Relaxed point defects in Ni7Pt3 (Pmm2)

Each is one defect in a periodic cell, named by the atoms that it adds and removes. Nearby atoms may have rearranged, and its site needn't be the most stable one. Unless it was free, the lattice is the bulk crystal's, which may come from another functional.

One interstitial N atom (NNi56Pt24, net moment 50.6 μB), relaxed in r2SCAN with the lattice free:
81
Lattice="-5.2812 -6.9983 0 0 13.9966 0 0 -6.9983 -13.2648" pbc="T T T"
N -5.28 -5.25 -13.259
Ni -3.949 -8.747 -12.062
Ni -1.297 -5.25 -12.072
Ni -3.949 -1.752 -12.062
Ni -1.33 -1.749 -12.062
Ni -3.981 1.749 -12.072
Ni -1.33 5.246 -12.062
Ni -3.878 -5.25 -12.046
Ni -1.401 1.749 -12.046
Ni -5.28 -10.489 -10.889
Ni -2.615 -7.008 -10.885
Ni -2.615 -3.491 -10.885
Ni -5.28 -0.01 -10.889
Ni -2.664 -0.01 -10.885
Ni -2.664 3.507 -10.885
Ni -5.28 -7.029 -10.841
Ni -5.28 -3.471 -10.841
Ni -3.956 -8.749 -9.657
Ni -1.32 -5.25 -9.668
Ni -3.956 -1.75 -9.657
Ni -1.322 -1.75 -9.657
Ni -3.959 1.749 -9.668
Ni -1.322 5.248 -9.657
Ni -3.957 -5.25 -9.645
Ni -1.321 1.749 -9.645
Ni -5.28 -10.5 -8.469
Ni -5.28 -7.002 -8.46
Ni -2.643 -6.999 -8.465
Ni -5.28 -3.497 -8.46
Ni -2.643 -3.5 -8.465
Ni -5.28 0.001 -8.469
Ni -2.636 -0.001 -8.465
Ni -2.636 3.498 -8.465
Pt -3.959 -8.751 -7.096
Pt -3.957 -5.25 -7.092
Pt -1.315 -5.25 -7.099
Pt -1.32 -1.753 -7.096
Pt -3.959 -1.748 -7.096
Pt -3.963 1.749 -7.099
Pt -1.321 1.749 -7.092
Pt -1.32 5.251 -7.096
Ni -5.28 -6.996 -5.694
Ni -5.28 -3.503 -5.694
Ni -2.637 -3.501 -5.691
Ni -5.28 -0.005 -5.687
Ni -2.641 0.001 -5.691
Ni -5.28 3.503 -5.687
Ni -2.641 3.497 -5.691
Ni -2.637 6.999 -5.691
Pt -3.96 -5.25 -4.297
Pt -3.957 -1.757 -4.306
Pt -1.321 -1.744 -4.306
Pt -3.958 1.749 -4.3
Pt -1.319 1.749 -4.297
Pt -1.321 5.241 -4.306
Pt -3.957 5.254 -4.306
Pt -1.321 8.747 -4.3
Pt -5.28 -0.028 -2.653
Pt -5.28 3.525 -2.653
Pt -5.28 -7.002 -2.6
Pt -5.28 -3.497 -2.6
Pt -2.644 -3.498 -2.608
Pt -2.634 -0.003 -2.608
Pt -2.634 3.501 -2.608
Pt -2.644 6.995 -2.608
Ni -1.323 -1.752 -1.251
Ni -3.955 -1.749 -1.251
Ni -3.926 1.749 -1.268
Ni -3.955 5.246 -1.251
Ni -1.323 5.25 -1.251
Ni -1.352 8.747 -1.268
Ni -3.976 -5.25 -1.243
Ni -1.303 1.749 -1.243
Ni -5.28 -7.01 -0.025
Ni -5.28 -3.489 -0.025
Ni -2.697 -3.474 -0.027
Ni -5.28 -0.094 -0.016
Ni -2.582 -0.027 -0.027
Ni -2.582 3.524 -0.027
Ni -5.28 3.592 -0.016
Ni -2.697 6.971 -0.027
